Relaxed structures: AgF2

The outermost plane of F on both faces of a (010) film of AgF2 was replaced by Br or I. The film has 24 atoms in its cell. They relaxed, at the in-plane lattice that an earlier step gave it.

A (010) film of AgF2, about 11 Å thick, relaxed in PBEsol (our DFT code):
24
Lattice="5.711 0 0 0 5.6582 0 0 0 22.9541" pbc="T T F"
F 4.929 1.257 6.948
F 3.638 4.401 6.948
Ag 3.118 0.902 7.761
Ag 5.449 4.757 7.761
F 1.428 0 8.42
F 1.428 2.829 8.655
F 4.283 2.829 9.157
F 4.283 0 9.45
Ag 0.162 1.84 10.103
Ag 2.693 3.818 10.103
F 1.867 1.426 11.163
F 0.989 4.232 11.163
F 4.722 1.426 11.792
F 3.844 4.232 11.792
Ag 3.018 1.84 12.851
Ag 5.549 3.818 12.851
F 1.428 0 13.504
F 1.428 2.829 13.797
F 4.283 2.829 14.299
F 4.283 0 14.534
Ag 0.262 0.902 15.193
Ag 2.594 4.757 15.193
F 2.073 1.257 16.006
F 0.782 4.401 16.006

A (010) film of AgF2, about 11 Å thick, relaxed in LDA (SIESTA):
24
Lattice="5.711 0 0 0 5.6582 0 0 0 22.9541" pbc="T T F"
F 5.007 1.248 7.568
F 3.559 4.41 7.568
Ag 3.116 0.971 8.239
Ag 5.45 4.687 8.239
F 1.428 2.829 8.669
F 1.428 0 8.782
F 4.283 2.829 9.542
F 4.283 0 9.872
Ag 0.234 1.775 10.184
Ag 2.622 3.884 10.184
F 2.118 1.408 10.94
F 0.737 4.25 10.94
F 4.974 1.408 12.014
F 3.593 4.25 12.014
Ag 3.089 1.775 12.77
Ag 5.478 3.884 12.77
F 1.428 0 13.082
F 1.428 2.829 13.412
F 4.283 0 14.172
F 4.283 2.829 14.285
Ag 0.261 0.971 14.715
Ag 2.595 4.687 14.715
F 2.152 1.248 15.386
F 0.704 4.41 15.386

A (010) film of AgF2, about 11 Å thick, with Br for the outermost F, relaxed in PBEsol (our DFT code):
24
Lattice="5.711 0 0 0 5.6582 0 0 0 22.0281" pbc="T T F"
Br 4.243 1.436 5.194
Br 4.323 4.222 5.194
Ag 2.892 1.17 7.275
Ag 5.675 4.488 7.275
F 1.428 2.829 8.082
F 1.428 0 8.303
F 4.283 0 8.477
F 4.283 2.829 8.619
Ag 0.157 1.791 9.616
Ag 2.699 3.867 9.616
F 1.827 1.422 10.756
F 1.029 4.236 10.756
F 4.682 1.422 11.272
F 3.884 4.236 11.272
Ag 3.012 1.791 12.412
Ag 5.555 3.867 12.412
F 1.428 2.829 13.409
F 1.428 0 13.551
F 4.283 0 13.725
F 4.283 2.829 13.946
Ag 0.036 1.17 14.753
Ag 2.819 4.488 14.753
Br 1.388 1.436 16.834
Br 1.468 4.222 16.834

A (010) film of AgF2, about 11 Å thick, with I for the outermost F, relaxed in PBEsol (our DFT code):
24
Lattice="5.711 0 0 0 5.6582 0 0 0 22.0281" pbc="T T F"
I 3.838 1.424 4.834
I 4.729 4.234 4.834
Ag 3.027 1.27 7.32
Ag 5.54 4.388 7.32
F 1.428 0 8.167
F 1.428 2.829 8.157
F 4.283 2.829 8.631
F 4.283 0 8.659
Ag 0.185 1.685 9.613
Ag 2.671 3.973 9.613
F 1.88 1.39 10.736
F 0.975 4.268 10.736
F 4.736 1.39 11.292
F 3.831 4.268 11.292
Ag 3.04 1.685 12.415
Ag 5.526 3.973 12.415
F 1.428 0 13.369
F 1.428 2.829 13.397
F 4.283 0 13.861
F 4.283 2.829 13.871
Ag 0.171 1.27 14.708
Ag 2.684 4.388 14.708
I 0.982 1.424 17.194
I 1.873 4.234 17.194
